Relaxed crystal structures

Ga2Se3 (P31), relaxed in HSE06:
{"group": "P3_1", "cell": {"a": 6.801, "c": 9.513}, "sites": [["Ga", "3a", 0.5596, 0.7727, 0.997], ["Ga", "3a", 0.8788, 0.4632, 0.9997], ["Se", "3a", 0.2187, 0.1012, 0.2359], ["Se", "3a", 0.5662, 0.7764, 0.2553], ["Se", "3a", 0.8909, 0.428, 0.2561]]}

Ga2Se3 (I-42d), relaxed in HSE06:
{"group": "I-42d", "cell": {"a": 5.543, "c": 32.56}, "sites": [["Ga", "4a", 0, 0, 0], ["Ga", "4b", 0, 0, 0.5], ["Ga", "8c", 0, 0, 0.161], ["Se", "8d", 0.2713, 0.25, 0.125], ["Se", "16e", 0.2614, 0.7601, 0.0446]]}
